Relaxed structures from a DFT study of a regular Al-O bond near the interface of amorphous HfO2 on amorphous Al2O3

They can include metastable forms and reference structures, such as a clean host or a free molecule. Learned potentials proposed many of the starting structures, and made any amorphous part.

A reaction's end (Al52H2Hf40O158), relaxed in r2SCAN:
252
Lattice="11 0 0 0 11 0 0 0 23.3476" pbc="T T T"
Al 3.283 7.253 0.022
O 0.798 4.532 0.129
Hf 1.247 9.662 0.193
Hf 0.031 6.59 0.281
Hf 4.841 2.324 0.489
O 9.706 3.022 0.517
O 3.749 5.559 0.56
O 6.928 7.196 0.655
O 2.624 0.192 0.759
Hf 8.205 1.783 0.802
O 1.7 7.77 1.103
Hf 4.478 10.046 1.064
O 9.833 8.063 1.208
Hf 7.928 8.877 1.174
O 4.353 7.931 1.359
O 8.482 10.903 1.463
O 1.167 1.993 1.577
O 7.538 4.99 1.589
O 5.125 3.822 1.95
Hf 5.385 5.899 1.851
O 10.243 5.569 1.997
O 6.243 9.805 1.956
O 4.539 1.218 2.095
Hf 0.137 3.736 2.145
O 0.785 9.948 2.21
O 7.133 1.811 2.604
Hf 2.43 0.81 2.819
O 3.448 9.996 2.833
O 1.683 4.421 3.06
Hf 2.871 8.045 3.104
Hf 10.631 8.488 3.098
O 8.417 9.077 3.221
Hf 8.5 5.267 3.31
O 3.897 6.329 3.317
Hf 7.357 10.93 3.428
O 9.605 3.469 3.532
O 6.627 6.483 3.496
O 1.112 7.29 3.628
Hf 5.354 2.679 3.665
O 9.427 6.986 4.146
O 3.529 1.905 4.181
O 7.137 3.986 4.343
O 8.996 0.581 4.477
O 1.271 0.911 4.451
O 4.558 4.272 4.604
Hf 2.656 5.157 4.614
Hf 7.478 7.933 4.758
O 6.399 9.77 4.832
Hf 8.438 2.531 5.043
O 3.191 8.441 5.034
O 10.767 9.21 4.967
O 6.488 1.544 5.106
Hf 10.788 0.139 5.497
O 1.93 3.526 5.581
Hf 5.743 5.566 5.671
O 7.766 6.072 5.784
O 5.763 7.587 5.883
O 1.338 6.075 5.997
Hf 10.526 7.189 6.039
Hf 4.631 9.278 6.036
O 4.187 0.26 6.064
Hf 2.655 1.653 6.13
O 10.06 5.077 6.089
O 10.308 2.113 6.192
O 8.625 8.586 6.241
O 3.828 5.843 6.491
O 1.432 0.031 6.835
O 8.106 3.174 6.907
O 4.361 2.815 6.984
Hf 0.634 4.136 6.994
Hf 5.661 1.231 7.178
O 0.908 8.226 7.287
O 9.903 10.642 7.41
O 7.728 0.822 7.486
O 6.296 5.006 7.541
Hf 8.443 5.111 7.488
Hf 2.544 6.973 7.62
Hf 7.92 9.833 7.561
O 5.875 10.118 7.702
O 1.604 2.443 7.836
O 9.64 6.893 7.85
O 3.7 8.7 7.85
Hf 9.419 1.805 8.083
O 10.074 3.815 8.417
O 1.504 5.348 8.371
Hf 0.647 9.94 8.356
O 3.856 0.79 8.642
Hf 4.883 4.036 8.621
O 5.997 2.347 8.917
O 4.129 5.9 9.307
O 8.383 9.23 9.349
O 10.997 0.83 9.367
Hf 4.28 9.933 9.423
O 8.374 5.484 9.539
Hf 2.209 1.661 9.609
O 3.183 3.517 9.673
O 2.121 10.344 9.746
Hf 9.434 7.327 9.848
O 2.215 7.319 9.905
O 10.986 8.689 9.906
O 8.848 2.187 9.986
O 5.793 8.452 10.015
Hf 2.184 5.244 10.265
O 5.856 10.942 10.419
Hf 9.583 4.056 10.517
O 0.786 3.8 10.555
O 5.623 3.982 10.779
Hf 5.607 1.891 10.87
Hf 4.543 7.133 10.866
O 10.525 6.049 11.005
Hf 7.251 9.595 11.057
O 3.721 1.498 11.236
O 3.634 8.952 11.231
Hf 10.195 0.84 11.287
Hf 1.519 8.881 11.337
O 8.377 7.86 11.486
O 1.287 1.45 11.583
O 8.249 0.265 11.758
O 8.249 4.431 12.047
O 3.195 5.948 11.992
O 6.139 6.483 12.024
O 10.164 2.695 12.104
Al 6.515 4.74 12.054
O 10.981 10.11 12.094
Al 0.871 3.179 12.222
Al 2.744 1.206 12.72
O 6.476 2.07 12.694
Al 10.736 6.268 12.766
O 1.107 7.444 12.822
Al 7.484 7.318 12.967
O 6.83 9.079 12.991
O 0.622 4.766 13.113
O 2.124 10.456 13.214
Al 8.125 1.315 13.322
O 2.24 2.905 13.36
O 4.253 0.627 13.635
O 9.061 6.327 13.569
Al 2.724 6.6 13.61
O 9.826 0.72 13.675
O 6.576 4.568 13.851
Al 0.335 10.656 13.865
Al 8.368 4.526 13.97
O 3.528 8.183 13.983
Al 5.628 1.529 14.184
O 8.634 2.793 14.293
Al 3.574 10.007 14.253
O 7.021 0.456 14.523
O 4.363 5.844 14.462
Al 1.52 4.082 14.679
O 6.739 7.275 14.732
Al 6.82 9.691 14.66
O 0.86 1.185 14.894
Al 10.22 2.099 14.915
Al 4.881 7.511 14.999
Al 5.368 4.586 15.115
O 1.946 5.835 15.065
O 10.812 9.613 15.2
O 5.165 9.473 15.288
O 5.218 2.773 15.39
O 10.837 3.788 15.362
O 8.215 9.148 15.606
O 8.429 5.168 15.804
O 3.067 10.807 15.772
Al 8.194 7.273 15.878
Al 2.186 1.339 16.042
O 2.412 3.189 15.982
O 9.967 7.057 16.218
O 9.635 1.181 16.314
Al 9.313 10.383 16.338
Al 10.261 5.171 16.444
Al 0.048 8.433 16.494
O 4.262 7.304 16.662
Al 2.321 6.271 16.795
O 5.837 4.869 16.866
Al 4.307 10.302 17.012
O 1.621 7.925 17.14
Al 5.504 2.368 17.16
O 5.323 0.689 17.344
O 7.248 2.826 17.348
Al 7.611 4.635 17.313
O 0.755 5.514 17.342
O 7.328 7.144 17.469
Al 8.497 1.614 17.55
O 10.342 9.678 17.628
O 8 10.936 17.597
O 2.496 1.549 17.752
Al 2.553 3.384 17.774
Al 5.577 7.592 17.797
O 3.201 5.16 17.894
O 9.65 4.375 17.969
O 5.468 9.305 18.017
O 2.914 10.093 18.207
O 4.416 3.141 18.413
Al 4.902 4.95 18.45
Al 2.08 8.672 18.675
Al 6.809 10.251 18.666
O 1.202 3.543 18.948
Al 0.202 5.034 19.009
O 7.632 5.093 19.045
O 9.128 2.017 19.118
O 5.298 6.558 19.166
Al 10.671 10.382 19.231
Al 2.655 0.533 19.272
Al 7.977 6.949 19.252
O 0.805 0.672 19.537
O 7.577 8.839 19.491
Al 8.862 3.822 19.575
O 9.686 6.898 19.551
O 0.659 8.999 19.685
O 3.046 7.943 19.922
O 6.675 0.442 20.048
O 1.09 6.272 19.976
Al 0.955 2.335 20.227
O 2.72 2.02 20.327
O 5.363 4.416 20.263
Al 3.972 3.213 20.425
O 9.401 10.725 20.393
Al 8.228 1.272 20.503
Al 10.972 7.577 20.48
O 3.795 10.696 20.508
O 10.337 4.127 20.564
Al 2.677 6.352 20.776
O 7.872 3.044 20.854
Al 5.672 6.07 20.991
O 7.226 6.923 20.983
O 2.998 4.583 21.123
Al 3.953 8.944 21.105
Al 7.138 8.645 21.177
Al 5.297 0.32 21.273
O 5.101 2.242 21.433
O 5.625 9.401 21.498
Al 6.413 3.492 21.624
O 4.309 7.002 21.709
O 0.499 2.338 21.996
Al 9.246 10.454 22.102
H 1.638 0.173 22.153
O 0.015 8.176 22.187
O 8.315 0.926 22.273
Al 10.414 3.86 22.397
O 6.36 5.082 22.418
O 1.93 6.418 22.423
O 8.204 9.149 22.482
H 10.84 0.748 22.619
O 9.441 5.541 22.722
O 3.137 9.041 22.74
Al 2.554 4.659 22.908
O 5.228 0.393 23.077
O 10.609 10.908 23.088
Al 1.757 1.62 23.203
O 3.019 2.906 23.191
O 6.712 2.76 23.295
Al 7.755 5.726 23.325

A reaction's end (Al52H2Hf40O158), relaxed in HSE06:
252
Lattice="11 0 0 0 11 0 0 0 23.3476" pbc="T T T"
Al 3.311 7.199 0.008
O 0.783 4.537 0.146
Hf 0.039 6.571 0.242
Hf 1.207 9.575 0.325
Hf 4.769 2.303 0.438
O 2.428 0.232 0.459
O 9.712 3.051 0.503
O 3.77 5.502 0.531
O 7.033 7.212 0.617
Hf 8.204 1.808 0.786
Hf 4.511 10.01 0.961
O 1.709 7.661 1.149
Hf 8.01 8.897 1.085
O 9.955 8.148 1.174
O 4.399 7.85 1.335
O 8.475 10.908 1.402
O 7.477 4.978 1.6
O 1.164 2.052 1.653
Hf 5.374 5.853 1.84
O 5.082 3.764 1.946
O 6.26 9.773 1.857
O 4.423 1.14 1.993
O 10.174 5.61 2.011
H 10.335 1.185 2.201
Hf 0.069 3.795 2.174
O 0.766 9.953 2.287
O 7.084 1.76 2.602
O 3.333 9.941 2.571
Hf 2.38 0.775 2.757
H 9.888 1.396 2.76
Hf 2.892 7.99 3.049
O 1.61 4.464 3.09
Hf 10.638 8.41 3.13
O 8.427 9.051 3.171
Hf 8.437 5.277 3.34
O 3.899 6.277 3.315
Hf 7.363 10.881 3.365
O 6.599 6.478 3.495
O 9.549 3.525 3.59
Hf 5.32 2.659 3.664
O 1.153 7.268 3.688
O 3.509 1.84 4.138
O 9.421 6.985 4.173
O 7.079 3.967 4.338
O 1.269 0.88 4.434
O 8.933 0.558 4.515
O 4.522 4.237 4.62
Hf 2.631 5.155 4.628
Hf 7.47 7.936 4.743
O 6.364 9.756 4.748
O 3.261 8.566 4.905
O 10.751 9.188 4.979
Hf 8.379 2.515 5.07
O 6.444 1.572 5.154
Hf 10.775 0.128 5.49
O 1.917 3.518 5.585
Hf 5.726 5.56 5.647
O 7.759 6.038 5.737
O 5.778 7.587 5.882
O 1.339 6.068 6.04
Hf 4.652 9.283 6.027
O 4.179 0.264 6.095
Hf 2.639 1.636 6.105
O 10.072 5.108 6.145
Hf 10.536 7.197 6.074
O 10.283 2.089 6.185
O 8.581 8.605 6.233
O 3.819 5.886 6.462
O 1.412 0.03 6.823
O 8.113 3.187 6.92
O 4.347 2.815 7.01
Hf 0.643 4.135 7.021
Hf 5.652 1.239 7.196
O 0.922 8.219 7.31
O 9.905 10.635 7.413
O 7.733 0.83 7.505
O 6.285 5.013 7.522
Hf 8.44 5.124 7.487
Hf 7.931 9.842 7.583
Hf 2.55 6.961 7.659
O 5.889 10.121 7.691
O 1.605 2.426 7.838
O 3.703 8.696 7.834
O 9.599 6.938 7.857
Hf 9.431 1.804 8.089
O 10.077 3.811 8.423
O 1.516 5.333 8.399
Hf 0.648 9.946 8.366
Hf 4.893 4.033 8.629
O 3.877 0.79 8.68
O 6.005 2.356 8.933
O 4.131 5.895 9.312
O 0 0.815 9.374
O 8.387 9.239 9.373
Hf 4.286 9.924 9.421
O 8.388 5.487 9.535
Hf 2.22 1.659 9.62
O 3.194 3.512 9.683
O 2.128 10.34 9.742
O 2.232 7.306 9.918
Hf 9.431 7.335 9.865
O 10.997 8.686 9.913
O 8.881 2.183 9.998
O 5.79 8.457 10.018
Hf 2.203 5.233 10.289
O 5.849 10.941 10.435
Hf 9.591 4.06 10.525
O 0.795 3.804 10.568
O 5.62 3.982 10.791
Hf 5.59 1.891 10.879
Hf 4.543 7.136 10.873
O 10.517 6.051 11.016
Hf 7.248 9.601 11.072
O 3.634 8.95 11.228
Hf 10.195 0.852 11.302
O 3.708 1.5 11.257
Hf 1.522 8.885 11.348
O 8.375 7.867 11.495
O 1.283 1.454 11.588
O 8.248 0.271 11.764
O 8.246 4.429 12.044
O 3.21 5.953 12.006
O 6.145 6.488 12.021
O 10.17 2.709 12.113
Al 6.518 4.746 12.054
O 10.988 10.115 12.101
Al 0.872 3.181 12.232
Al 2.734 1.209 12.737
O 6.463 2.066 12.698
Al 10.744 6.267 12.772
O 1.113 7.443 12.824
Al 7.486 7.317 12.974
O 6.835 9.08 12.999
O 0.639 4.773 13.112
O 2.126 10.457 13.218
Al 8.114 1.318 13.324
O 2.232 2.905 13.368
O 9.066 6.323 13.563
Al 2.736 6.602 13.627
O 4.24 0.641 13.656
O 9.826 0.73 13.666
O 6.578 4.585 13.845
Al 0.336 10.661 13.869
Al 8.367 4.53 13.964
O 3.531 8.191 13.997
Al 5.624 1.534 14.196
O 8.626 2.796 14.286
Al 3.571 10.014 14.265
O 7.017 0.456 14.519
O 4.369 5.862 14.477
Al 1.514 4.078 14.682
O 6.747 7.292 14.735
Al 6.826 9.691 14.665
O 0.858 1.187 14.89
Al 10.215 2.103 14.904
Al 4.886 7.526 15.016
Al 5.382 4.606 15.118
O 1.947 5.828 15.071
O 10.811 9.621 15.203
O 10.825 3.793 15.343
O 5.168 9.49 15.288
O 5.224 2.8 15.379
O 8.22 9.157 15.614
O 8.42 5.182 15.792
O 3.059 10.8 15.781
Al 8.201 7.279 15.879
Al 2.183 1.335 16.041
O 2.396 3.184 15.988
O 9.973 7.062 16.202
O 9.631 1.191 16.305
Al 9.32 10.395 16.34
Al 10.239 5.166 16.431
Al 0.046 8.44 16.495
O 4.309 7.336 16.679
Al 2.266 6.247 16.805
O 5.845 4.869 16.869
Al 4.337 10.306 16.998
Al 5.503 2.401 17.149
O 1.617 7.914 17.144
O 5.293 0.729 17.307
Al 7.628 4.644 17.322
O 0.718 5.496 17.346
O 7.248 2.835 17.356
O 7.353 7.144 17.474
Al 8.506 1.632 17.551
O 10.355 9.692 17.623
O 8.01 10.956 17.595
O 2.473 1.544 17.749
Al 2.538 3.381 17.778
Al 5.615 7.617 17.806
O 9.595 4.36 17.933
O 3.188 5.168 17.884
O 5.521 9.336 18.016
O 2.953 10.071 18.204
O 4.403 3.162 18.403
Al 4.895 4.974 18.438
Al 2.105 8.658 18.676
Al 6.874 10.237 18.687
O 1.173 3.543 18.947
Al 0.156 5.043 19.024
O 9.144 2.026 19.115
O 7.623 5.104 19.057
O 5.314 6.573 19.163
Al 10.694 10.373 19.232
Al 2.685 0.512 19.251
Al 8.008 6.944 19.254
O 9.73 6.84 19.49
O 7.644 8.836 19.483
O 0.855 0.631 19.569
Al 8.833 3.817 19.569
O 0.667 8.975 19.668
O 3.056 7.933 19.935
O 1.121 6.252 19.955
O 6.707 0.422 20.07
Al 1.005 2.312 20.199
O 2.759 2.002 20.285
O 5.364 4.431 20.253
Al 3.982 3.222 20.396
Al 10.992 7.539 20.445
O 9.427 10.745 20.37
Al 8.272 1.261 20.51
O 10.28 4.191 20.547
O 3.788 10.662 20.533
O 7.845 3.021 20.829
Al 2.695 6.333 20.768
Al 5.718 6.084 20.973
O 7.261 6.963 20.979
O 3.001 4.566 21.109
Al 3.983 8.904 21.124
Al 5.3 0.309 21.245
Al 7.231 8.697 21.185
O 5.087 2.25 21.42
O 5.664 9.382 21.506
Al 6.408 3.488 21.616
O 4.332 6.987 21.701
O 0.544 2.428 21.927
Al 9.492 10.57 22.117
O 0.014 8.05 22.151
O 8.477 0.994 22.283
Al 10.402 3.875 22.363
O 6.396 5.085 22.393
O 1.955 6.387 22.418
O 8.337 9.266 22.434
O 9.437 5.519 22.73
O 3.142 8.997 22.767
Al 2.539 4.63 22.889
O 0.002 10.873 22.869
O 5.223 0.398 23.029
O 2.936 2.884 23.192
Al 1.515 1.709 23.274
O 6.68 2.734 23.285
Al 7.77 5.705 23.335

A reaction's end (Al52H2Hf40O158), relaxed in HSE06:
252
Lattice="11 0 0 0 11 0 0 0 23.3476" pbc="T T T"
Al 7.8 5.677 0.028
O 0.794 4.522 0.092
O 2.279 0.226 0.218
O 9.637 3.165 0.321
Hf 0.024 6.517 0.313
Hf 1.241 9.486 0.282
Hf 4.819 2.301 0.441
O 3.804 5.506 0.512
O 7.022 7.174 0.658
H 10.194 10.904 0.749
Hf 8.255 1.828 0.854
Hf 4.533 10.024 0.937
O 1.737 7.67 1.139
Hf 7.981 8.858 1.118
O 9.905 8.069 1.218
O 4.425 7.846 1.339
O 8.562 10.889 1.418
O 1.143 2.029 1.605
O 7.461 4.952 1.635
Hf 5.382 5.835 1.843
O 4.295 1.071 1.895
O 6.272 9.796 1.853
O 5.056 3.741 1.964
O 10.116 5.528 1.977
Hf 10.858 3.617 2.154
O 0.698 9.954 2.227
H 9.658 1.97 2.272
O 3.208 9.919 2.42
O 6.948 1.698 2.544
Hf 2.313 0.766 2.725
Hf 2.896 7.975 3.02
O 1.45 4.351 3.089
Hf 10.62 8.438 3.147
O 8.404 9.049 3.189
O 3.846 6.238 3.28
Hf 8.408 5.305 3.4
Hf 7.371 10.902 3.398
O 6.546 6.492 3.51
O 1.143 7.262 3.64
Hf 5.299 2.668 3.694
O 9.534 3.673 3.802
O 3.495 1.8 4.108
O 9.422 6.995 4.183
O 1.244 0.881 4.421
O 7.011 3.951 4.35
O 8.94 0.585 4.516
Hf 2.516 5.11 4.523
O 4.452 4.236 4.609
O 6.348 9.762 4.747
Hf 7.443 7.941 4.758
O 3.279 8.639 4.837
O 10.755 9.2 4.991
O 6.45 1.55 5.147
Hf 8.377 2.536 5.101
Hf 10.758 0.145 5.493
O 1.9 3.502 5.592
Hf 5.671 5.558 5.632
O 7.74 6.018 5.703
O 5.761 7.59 5.897
O 1.323 6.066 6.007
Hf 4.644 9.292 6.026
O 4.179 0.273 6.103
Hf 2.632 1.634 6.093
Hf 10.518 7.203 6.095
O 10.282 2.099 6.215
O 10.061 5.144 6.215
O 8.565 8.623 6.226
O 3.804 5.891 6.471
O 1.41 0.035 6.816
O 8.1 3.197 6.946
O 4.353 2.817 6.999
Hf 0.635 4.128 7.026
Hf 5.652 1.242 7.2
O 0.911 8.213 7.31
O 9.904 10.633 7.42
O 7.733 0.831 7.51
O 6.268 5.031 7.512
Hf 8.415 5.139 7.502
Hf 2.546 6.949 7.644
Hf 7.93 9.844 7.599
O 5.887 10.122 7.694
O 1.611 2.424 7.843
O 3.684 8.702 7.824
O 9.544 6.982 7.868
Hf 9.428 1.805 8.112
O 10.072 3.805 8.442
O 1.502 5.338 8.396
Hf 0.652 9.948 8.36
Hf 4.886 4.04 8.62
O 3.887 0.794 8.687
O 6.005 2.368 8.93
O 4.125 5.9 9.31
O 10.997 0.815 9.379
O 8.392 9.259 9.393
Hf 4.289 9.923 9.414
O 8.386 5.49 9.548
Hf 2.226 1.663 9.62
O 3.193 3.52 9.678
O 2.131 10.343 9.739
O 2.227 7.309 9.925
Hf 9.429 7.346 9.876
O 10.998 8.692 9.912
O 8.874 2.182 10.018
O 5.794 8.457 10.015
Hf 2.2 5.24 10.287
O 5.85 10.945 10.436
Hf 9.595 4.063 10.531
O 0.797 3.807 10.571
O 5.623 3.989 10.793
Hf 5.596 1.899 10.874
Hf 4.547 7.136 10.871
O 10.52 6.056 11.019
Hf 7.245 9.609 11.08
O 3.639 8.951 11.223
Hf 10.201 0.85 11.308
O 3.714 1.515 11.256
Hf 1.528 8.884 11.34
O 8.373 7.874 11.503
O 1.288 1.455 11.59
O 8.255 0.268 11.776
O 3.214 5.953 12.004
O 6.147 6.489 12.026
O 10.177 2.71 12.121
O 8.251 4.435 12.053
Al 6.521 4.747 12.058
O 10.996 10.115 12.105
Al 0.879 3.184 12.233
Al 2.742 1.213 12.734
O 6.476 2.07 12.694
Al 10.749 6.272 12.774
O 1.119 7.447 12.826
Al 7.487 7.319 12.976
O 6.829 9.081 13.004
O 0.646 4.778 13.112
O 2.137 10.46 13.22
Al 8.126 1.321 13.329
O 2.244 2.911 13.365
O 4.256 0.64 13.642
O 9.071 6.332 13.568
Al 2.738 6.606 13.619
O 9.836 0.73 13.673
O 6.583 4.577 13.851
Al 0.348 10.662 13.869
Al 8.373 4.531 13.966
O 3.545 8.191 13.989
Al 5.635 1.535 14.185
O 8.638 2.798 14.293
Al 3.586 10.016 14.256
O 7.025 0.46 14.522
O 4.376 5.853 14.472
Al 1.528 4.086 14.679
O 6.753 7.291 14.737
Al 6.835 9.694 14.668
O 0.874 1.19 14.884
Al 10.231 2.107 14.903
Al 4.894 7.518 15.005
Al 5.384 4.595 15.12
O 1.958 5.836 15.067
O 10.826 9.626 15.208
O 10.844 3.797 15.345
O 5.177 9.489 15.291
O 5.237 2.78 15.392
O 8.235 9.16 15.607
O 8.438 5.186 15.789
O 3.088 10.818 15.772
Al 8.214 7.282 15.871
Al 2.2 1.344 16.03
O 2.416 3.189 15.98
O 9.985 7.065 16.206
O 9.662 1.194 16.309
Al 9.338 10.397 16.338
Al 10.264 5.175 16.429
Al 0.06 8.44 16.497
O 4.296 7.323 16.666
Al 2.308 6.262 16.797
O 5.86 4.874 16.86
Al 4.348 10.3 16.993
O 1.63 7.92 17.143
Al 5.531 2.378 17.159
Al 7.636 4.651 17.307
O 0.749 5.51 17.341
O 5.336 0.701 17.358
O 7.271 2.837 17.357
O 7.359 7.156 17.463
Al 8.535 1.637 17.551
O 10.368 9.691 17.628
O 8.028 10.964 17.583
O 2.502 1.546 17.738
Al 2.569 3.383 17.768
Al 5.612 7.603 17.792
O 9.631 4.37 17.93
O 3.208 5.16 17.876
O 5.516 9.318 18.005
O 2.959 10.072 18.189
O 4.431 3.156 18.394
Al 4.914 4.964 18.433
Al 2.11 8.663 18.674
Al 6.849 10.271 18.652
O 1.202 3.539 18.936
Al 0.2 5.042 19.011
O 7.65 5.122 19.033
O 9.172 2.028 19.118
O 5.308 6.563 19.146
Al 2.715 0.512 19.237
Al 8.024 6.973 19.236
Al 10.71 10.371 19.231
Al 8.852 3.835 19.547
O 9.732 6.921 19.535
O 7.639 8.878 19.463
O 0.881 0.625 19.557
O 0.691 8.989 19.69
O 3.07 7.936 19.923
O 1.122 6.267 19.969
O 6.721 0.444 20.054
Al 1.038 2.3 20.176
O 5.389 4.425 20.248
O 2.79 2.004 20.274
Al 4.01 3.228 20.404
O 9.469 10.754 20.401
Al 8.276 1.294 20.515
O 10.304 4.224 20.51
Al 0.015 7.565 20.495
O 3.808 10.669 20.509
O 7.87 3.047 20.815
Al 2.711 6.34 20.761
O 7.25 6.969 20.928
Al 5.735 6.072 20.957
O 3.014 4.574 21.091
Al 7.197 8.684 21.145
Al 3.995 8.913 21.101
Al 5.318 0.323 21.231
O 5.116 2.259 21.427
O 5.66 9.394 21.489
Al 6.447 3.491 21.642
O 4.357 6.985 21.683
O 0.553 2.393 21.896
Al 9.328 10.528 22.108
O 0.108 8.149 22.212
O 8.412 0.987 22.288
Al 10.435 3.918 22.288
O 6.44 5.101 22.383
O 1.982 6.403 22.417
O 8.267 9.198 22.443
O 9.457 5.624 22.684
O 3.182 8.985 22.754
Al 2.557 4.662 22.877
O 5.252 0.398 23.009
Al 1.597 1.828 23.244
O 3 2.934 23.177
O 10.65 10.768 23.226
O 6.706 2.769 23.307
Al 3.368 7.196 23.334
